Relaxed structures: In0.4375Ga0.5625As0.625P0.375/In0.3125Al0.3125Ga0.375P on GaAs(001)

Each layer is strained to the substrate's lattice, and an alloy is one quasirandom cell.

A superlattice of the two layers (Al9As13Ga21In18P35), relaxed in r2SCAN:
96
Lattice="7.9917 0 0 0 7.9917 0 0 0 34.1435" pbc="T T T"
In 4.004 0.059 0.748
In 7.981 0.068 0.72
In 0.02 3.928 0.746
Ga 3.975 3.923 0.743
P 5.892 3.901 2.145
P 2.098 3.869 2.201
P 6.007 0.104 2.279
As 1.982 0.11 2.359
Ga 6.003 2.046 3.621
In 5.989 5.959 3.639
Ga 1.986 2.092 3.75
In 1.996 5.894 3.717
P 7.945 2.127 5.015
As 4.043 2.024 5.122
P 7.961 5.871 5.2
As 4.02 5.986 5.315
In 7.963 0.049 6.511
Ga 7.911 3.95 6.549
Ga 4.027 0.058 6.598
Ga 4.066 3.95 6.637
As 1.979 3.901 7.913
As 2.085 0.104 8.027
P 6.002 3.973 8.01
As 5.908 -0.001 8.127
Ga 5.969 2.075 9.436
Ga 5.957 5.891 9.45
Ga 2.035 2.045 9.468
In 2.032 5.959 9.495
As 7.987 2.021 10.783
As 4.014 2.12 10.918
As 7.876 5.974 10.923
As 4.107 5.858 11.064
In 4.07 0.045 12.484
In 7.918 0.056 12.452
In 7.978 3.941 12.51
Ga 4.024 3.929 12.571
P 2.077 3.903 13.947
As 1.981 0.078 14.013
P 5.926 3.882 13.998
P 6.013 0.113 14.088
Ga 1.964 2.054 15.424
In 6.024 5.972 15.449
Ga 6.03 2.023 15.464
In 1.975 5.928 15.472
P 0.022 2.039 16.825
As 3.976 2.024 16.834
P 7.991 5.968 17.043
As 4.005 5.983 17.058
Al 0.019 0.058 18.212
Ga 3.976 0.072 18.306
Al 0.012 3.945 18.294
Al 3.988 3.938 18.356
P 6.016 0.133 19.533
P 1.978 0.039 19.609
P 5.998 3.867 19.607
P 2 3.966 19.667
Ga 2.006 6.022 20.936
Ga 1.999 1.978 21.013
Al 5.986 1.97 21.015
In 5.982 6.023 20.957
P 7.989 1.991 22.3
P 0.114 5.997 22.313
P 3.989 1.897 22.365
P 3.878 6.094 22.382
In 0.043 3.999 23.831
In 3.958 3.999 23.812
In 0.032 7.986 23.837
Ga 3.945 7.986 23.817
P 5.884 7.891 25.198
P 2.09 0.009 25.315
P 5.992 4.099 25.299
P 2.006 3.985 25.413
Ga 2.02 1.972 26.678
In 5.979 1.971 26.665
Ga 2.019 6.016 26.673
Al 5.974 6.022 26.654
P 0 6.028 27.991
P 3.996 6.003 28.017
P 0.112 1.969 28.071
P 3.89 1.991 28.095
Al 0.038 4.01 29.313
Al 3.959 4.009 29.344
Al 0.033 7.981 29.388
Ga 3.959 7.98 29.369
P 5.976 0.076 30.636
P 5.998 3.915 30.561
P 1.995 4.031 30.696
P 2.017 7.958 30.754
Ga 2.016 2.018 32.009
Al 5.972 2.026 31.984
Ga 2.022 5.972 32.104
In 5.97 5.962 32.061
P 7.982 2.007 33.253
P 4 2.093 33.355
P 0.091 5.987 33.447
P 3.907 5.89 33.547
